Relaxed structures from a DFT study of Rh on Co's site in Co (P63/mmc)

They can include metastable forms and reference structures, such as a clean host or a free molecule. Learned potentials proposed many of the starting structures, and made any amorphous part.

A periodic cell (Co95Rh, net moment 162.2 μB), relaxed in RPBE:
96
Lattice="10.0649 0 0 -5.0325 8.7165 0 0 0 12.2159" pbc="T T T"
Co 2.559 1.448 1.014
Co 7.513 1.448 1.013
Rh 0.004 1.454 1.013
Co 5.036 1.454 1.013
Co 3.782 3.635 1.013
Co 6.291 3.635 1.013
Co -1.269 3.67 1.013
Co 1.276 3.67 1.013
Co -2.513 5.812 1.013
Co 0.004 5.819 1.013
Co 2.52 5.812 1.013
Co 5.036 5.808 1.013
Co -3.746 7.96 1.013
Co -1.249 7.988 1.013
Co 1.256 7.988 1.013
Co 3.753 7.96 1.013
Co 2.521 2.907 3.047
Co 5.036 2.907 3.049
Co 7.552 2.907 3.047
Co 3.778 5.086 3.049
Co 6.294 5.086 3.049
Co 5.036 7.264 3.047
Co 1.281 0.716 3.082
Co 3.783 0.726 3.054
Co 6.289 0.726 3.054
Co 8.791 0.716 3.083
Co 0.004 2.929 3.082
Co -1.256 5.091 3.054
Co 1.263 5.091 3.054
Co -2.509 7.262 3.054
Co 0.004 7.265 3.053
Co 2.516 7.262 3.054
Co 0.004 1.454 5.094
Co 2.524 1.457 5.091
Co 5.036 1.455 5.088
Co 7.548 1.457 5.091
Co -1.259 3.635 5.091
Co 1.266 3.635 5.091
Co 3.779 3.634 5.084
Co 6.293 3.634 5.084
Co -2.514 5.812 5.088
Co 0.004 5.812 5.089
Co 2.521 5.812 5.088
Co 5.036 5.811 5.084
Co -3.771 7.986 5.091
Co -1.255 7.992 5.089
Co 1.262 7.992 5.089
Co 3.778 7.986 5.091
Co 1.264 0.726 7.12
Co 3.78 0.726 7.12
Co 6.292 0.726 7.12
Co 8.808 0.726 7.121
Co 0.004 2.91 7.121
Co 2.521 2.908 7.12
Co 5.036 2.908 7.12
Co 7.551 2.908 7.121
Co -1.254 5.089 7.121
Co 1.262 5.089 7.12
Co 3.779 5.085 7.12
Co 6.293 5.085 7.121
Co -2.51 7.264 7.12
Co 0.004 7.265 7.12
Co 2.518 7.264 7.121
Co 5.036 7.263 7.121
Co 0.004 1.454 9.147
Co 2.524 1.457 9.151
Co 5.036 1.455 9.154
Co 7.548 1.457 9.151
Co -1.259 3.635 9.15
Co 1.266 3.635 9.151
Co 3.779 3.634 9.158
Co 6.293 3.634 9.158
Co -2.514 5.812 9.154
Co 0.004 5.812 9.152
Co 2.521 5.812 9.154
Co 5.036 5.811 9.158
Co -3.771 7.986 9.151
Co -1.255 7.992 9.153
Co 1.262 7.992 9.153
Co 3.778 7.986 9.151
Co 1.281 0.716 11.159
Co 3.783 0.726 11.187
Co 6.289 0.726 11.187
Co 8.791 0.716 11.16
Co 0.003 2.929 11.159
Co 2.52 2.907 11.194
Co 5.036 2.907 11.192
Co 7.552 2.907 11.195
Co -1.256 5.091 11.188
Co 1.263 5.091 11.188
Co 3.778 5.086 11.192
Co 6.294 5.086 11.192
Co -2.509 7.261 11.188
Co 0.004 7.265 11.188
Co 2.516 7.261 11.188
Co 5.036 7.264 11.195

A periodic cell (Co95Rh, net moment 157.1 μB), relaxed in RPBE:
96
Lattice="10.0649 0 0 -5.0325 8.7165 0 0 0 12.2159" pbc="T T T"
Co 2.555 1.447 1.018
Co 7.51 1.447 1.018
Rh 0 1.453 1.018
Co 5.032 1.453 1.018
Co 3.778 3.634 1.018
Co 6.287 3.634 1.018
Co -1.273 3.669 1.018
Co 1.273 3.669 1.018
Co -2.516 5.811 1.018
Co 0 5.817 1.018
Co 2.516 5.811 1.018
Co 5.032 5.806 1.018
Co -3.75 7.959 1.018
Co -1.253 7.987 1.018
Co 1.253 7.987 1.018
Co 3.75 7.959 1.018
Co 1.278 0.715 3.088
Co 3.779 0.725 3.059
Co 6.286 0.725 3.059
Co 8.787 0.715 3.088
Co 0 2.929 3.088
Co 2.517 2.906 3.053
Co 5.032 2.905 3.055
Co 7.548 2.906 3.053
Co -1.259 5.09 3.059
Co 1.259 5.09 3.059
Co 3.774 5.085 3.055
Co 6.291 5.085 3.055
Co -2.512 7.26 3.059
Co 0 7.264 3.059
Co 2.512 7.26 3.059
Co 5.032 7.263 3.053
Co 0 1.453 5.1
Co 2.52 1.456 5.096
Co 5.032 1.454 5.093
Co 7.544 1.456 5.096
Co -1.263 3.634 5.096
Co 1.263 3.634 5.096
Co 3.776 3.633 5.089
Co 6.289 3.633 5.089
Co -2.517 5.81 5.093
Co 0 5.811 5.094
Co 2.517 5.81 5.093
Co 5.032 5.81 5.089
Co -3.775 7.985 5.096
Co -1.258 7.99 5.094
Co 1.258 7.99 5.094
Co 3.775 7.985 5.096
Co 1.261 0.725 7.126
Co 3.777 0.725 7.126
Co 6.288 0.725 7.126
Co 8.804 0.725 7.126
Co 0 2.909 7.126
Co 2.518 2.906 7.126
Co 5.032 2.906 7.126
Co 7.547 2.906 7.126
Co -1.258 5.087 7.126
Co 1.258 5.087 7.126
Co 3.775 5.084 7.126
Co 6.29 5.084 7.126
Co -2.514 7.263 7.126
Co 0 7.264 7.126
Co 2.514 7.263 7.126
Co 5.032 7.262 7.126
Co 0 1.453 9.152
Co 2.52 1.456 9.156
Co 5.032 1.454 9.159
Co 7.544 1.456 9.156
Co -1.263 3.634 9.156
Co 1.263 3.634 9.156
Co 3.776 3.633 9.163
Co 6.289 3.633 9.163
Co -2.517 5.81 9.159
Co 0 5.811 9.157
Co 2.517 5.81 9.159
Co 5.032 5.81 9.163
Co -3.775 7.985 9.156
Co -1.258 7.99 9.157
Co 1.258 7.99 9.157
Co 3.775 7.985 9.156
Co 1.278 0.715 11.164
Co 3.779 0.725 11.193
Co 6.286 0.725 11.193
Co 8.787 0.715 11.164
Co 0 2.929 11.164
Co 2.517 2.906 11.199
Co 5.032 2.905 11.197
Co 7.548 2.906 11.199
Co -1.259 5.09 11.193
Co 1.259 5.09 11.193
Co 3.774 5.085 11.197
Co 6.291 5.085 11.197
Co -2.512 7.26 11.193
Co 0 7.264 11.193
Co 2.512 7.26 11.193
Co 5.032 7.263 11.199

A periodic cell (Co95Rh, net moment 150.3 μB), relaxed in PBEsol:
96
Lattice="9.825 0 0 -4.9125 8.5087 0 0 0 11.9028" pbc="T T T"
Rh 0 1.418 0.992
Co 2.495 1.413 0.992
Co 4.912 1.418 0.992
Co 7.33 1.413 0.992
Co 3.688 3.547 0.992
Co 6.137 3.547 0.992
Co -1.243 3.581 0.992
Co 1.243 3.581 0.992
Co -2.456 5.673 0.992
Co 0 5.678 0.992
Co 2.456 5.673 0.992
Co 4.912 5.668 0.992
Co -3.661 7.769 0.992
Co -1.223 7.797 0.992
Co 1.223 7.797 0.992
Co 3.661 7.769 0.992
Co 1.249 0.697 3.009
Co 3.689 0.708 2.981
Co 6.136 0.708 2.981
Co 8.576 0.697 3.009
Co 2.457 2.837 2.976
Co 4.912 2.836 2.977
Co 7.368 2.837 2.976
Co 0 2.861 3.009
Co -1.229 4.968 2.981
Co 1.229 4.968 2.981
Co 3.684 4.964 2.977
Co 6.141 4.964 2.977
Co -2.452 7.087 2.981
Co 0 7.091 2.98
Co 2.452 7.087 2.981
Co 4.912 7.09 2.976
Co 0 1.418 4.969
Co 2.46 1.421 4.966
Co 4.912 1.419 4.963
Co 7.365 1.421 4.966
Co -1.233 3.547 4.966
Co 1.233 3.547 4.966
Co 3.686 3.546 4.959
Co 6.139 3.546 4.959
Co -2.457 5.672 4.963
Co 0 5.672 4.964
Co 2.457 5.672 4.963
Co 4.912 5.671 4.959
Co -3.685 7.795 4.966
Co -1.228 7.8 4.964
Co 1.228 7.8 4.964
Co 3.685 7.795 4.966
Co 1.231 0.708 6.943
Co 3.686 0.707 6.943
Co 6.139 0.707 6.943
Co 8.594 0.708 6.943
Co 0 2.839 6.943
Co 2.458 2.837 6.943
Co 4.912 2.837 6.943
Co 7.367 2.837 6.943
Co -1.228 4.966 6.943
Co 1.228 4.966 6.943
Co 3.685 4.963 6.943
Co 6.14 4.963 6.943
Co -2.454 7.09 6.943
Co 0 7.091 6.943
Co 2.454 7.09 6.943
Co 4.912 7.089 6.943
Co 0 1.418 8.918
Co 2.46 1.421 8.921
Co 4.912 1.419 8.924
Co 7.365 1.421 8.921
Co -1.233 3.547 8.921
Co 1.233 3.547 8.921
Co 3.686 3.546 8.928
Co 6.139 3.546 8.928
Co -2.457 5.672 8.924
Co 0 5.672 8.923
Co 2.457 5.672 8.924
Co 4.912 5.671 8.928
Co -3.685 7.795 8.921
Co -1.228 7.8 8.923
Co 1.228 7.8 8.923
Co 3.685 7.795 8.921
Co 1.249 0.697 10.878
Co 3.689 0.708 10.906
Co 6.136 0.708 10.906
Co 8.576 0.697 10.878
Co 2.457 2.837 10.911
Co 4.912 2.836 10.91
Co 7.368 2.837 10.911
Co 0 2.861 10.878
Co -1.229 4.968 10.906
Co 1.229 4.968 10.906
Co 3.684 4.964 10.91
Co 6.141 4.964 10.91
Co -2.452 7.087 10.906
Co 0 7.091 10.907
Co 2.452 7.087 10.906
Co 4.912 7.09 10.911
